Relaxed structures: P-3m1 Pd3P2S8(0001) on P63/mmc MoSe2(0001)

1 cell of Pd3P2S8(0001) on 4 of MoSe2(0001), with [2-1-10] along [11-20]; the film is strained by −3.5% and −3.5% in the plane and +2.7% along its normal. The learned potential PET-MAD placed the film on the substrate, for up to three pairs of terminations. DFT then relaxed up to 6 Å on each side of the interface, with the rest of the substrate held and the rest of the film rigid, and the same atoms of each slab alone.

The interface (16 Mo, 6 P, 9 Pd, 24 S and 32 Se atoms), relaxed in r2SCAN+rVV10:
87
Lattice="6.6199 0 0 -3.31 5.733 0 0 0 64" pbc="T T F"
Se 1.66 0.955 7.126
Se 4.97 0.955 7.126
Se 0.005 3.822 7.126
Se 3.315 3.822 7.126
Mo 0.003 1.91 8.781
Mo 3.313 1.91 8.781
Mo -1.652 4.777 8.781
Mo 1.658 4.777 8.781
Se 1.657 0.954 10.43
Se 4.967 0.954 10.43
Se 0.002 3.821 10.43
Se 3.312 3.821 10.43
Se 0 1.911 13.714
Se 3.31 1.911 13.714
Se -1.655 4.777 13.714
Se 1.655 4.777 13.714
Mo 1.655 0.956 15.374
Mo 4.965 0.956 15.374
Mo 0 3.822 15.374
Mo 3.31 3.822 15.374
Se 0 1.911 17.033
Se 3.31 1.911 17.033
Se -1.655 4.777 17.033
Se 1.655 4.777 17.033
Se 1.655 0.956 20.277
Se 4.965 0.956 20.277
Se 0 3.822 20.277
Se 3.31 3.822 20.277
Mo 0 1.911 21.937
Mo 3.31 1.911 21.937
Mo -1.655 4.777 21.937
Mo 1.655 4.777 21.937
Se 1.655 0.956 23.596
Se 4.965 0.956 23.596
Se 0 3.822 23.596
Se 3.31 3.822 23.596
Se 3.332 1.91 26.848
Se 0.023 1.911 26.852
Se -1.631 4.776 26.852
Se 1.677 4.776 26.851
Mo 1.68 0.956 28.507
Mo 4.985 0.956 28.507
Mo 0.023 3.821 28.511
Mo 3.333 3.819 28.507
Se 0.022 1.905 30.161
Se 3.333 1.91 30.17
Se -1.636 4.779 30.162
Se 1.683 4.78 30.161
S 0.101 3.807 33.216
P 0.106 3.809 35.108
S 0.109 1.988 36.191
S -1.469 4.721 36.192
S 1.687 4.72 36.187
Pd -1.543 2.856 37.606
Pd 1.764 2.856 37.604
Pd 0.111 5.719 37.604
S 1.839 0.986 39.014
S 5.002 0.985 39.015
S 3.42 3.725 39.016
P 3.42 1.898 40.083
S 0.113 3.81 40.666
S 3.42 1.897 41.992
P 0.111 3.81 42.574
S 0.11 1.983 43.642
S -1.471 4.729 43.639
S 1.692 4.722 43.646
Pd -1.541 2.853 45.057
Pd 1.766 2.859 45.059
Pd 0.103 5.723 45.057
S 1.827 0.995 46.476
S 4.997 0.974 46.469
S 3.436 3.728 46.476
P 3.42 1.898 47.541
S 0.113 3.81 48.124
S 3.42 1.897 49.45
P 0.111 3.81 50.032
S 0.111 1.983 51.102
S -1.474 4.725 51.097
S 1.691 4.726 51.102
Pd -1.547 2.856 52.502
Pd 1.764 2.858 52.506
Pd 0.107 5.724 52.503
S 1.837 0.99 53.913
S 5 0.988 53.911
S 3.422 3.727 53.915
P 3.42 1.902 54.991
S 3.419 1.897 56.889

The strained slab of P-3m1 Pd3P2S8(0001) alone (6 P, 9 Pd and 24 S atoms), relaxed in r2SCAN+rVV10:
39
Lattice="6.6199 0 0 -3.31 5.733 0 0 0 38.4" pbc="T T F"
S 0.112 3.807 7.358
P 0.114 3.809 9.249
S 0.114 1.989 10.335
S -1.462 4.72 10.334
S 1.69 4.72 10.333
Pd -1.538 2.857 11.749
Pd 1.766 2.856 11.748
Pd 0.115 5.718 11.748
S 1.843 0.986 13.158
S 5.006 0.986 13.158
S 3.424 3.724 13.16
P 3.425 1.898 14.226
S 0.118 3.81 14.809
S 3.425 1.897 16.135
P 0.116 3.81 16.717
S 0.115 1.982 17.785
S -1.466 4.729 17.782
S 1.696 4.722 17.789
Pd -1.536 2.852 19.2
Pd 1.771 2.858 19.202
Pd 0.108 5.723 19.2
S 1.832 0.995 20.619
S 5.002 0.974 20.613
S 3.441 3.728 20.619
P 3.425 1.898 21.684
S 0.118 3.81 22.267
S 3.425 1.897 23.593
P 0.116 3.81 24.175
S 0.116 1.983 25.245
S -1.469 4.724 25.24
S 1.696 4.726 25.245
Pd -1.542 2.856 26.645
Pd 1.769 2.858 26.649
Pd 0.112 5.724 26.646
S 1.842 0.99 28.056
S 5.005 0.988 28.054
S 3.427 3.727 28.058
P 3.425 1.902 29.134
S 3.424 1.897 31.032
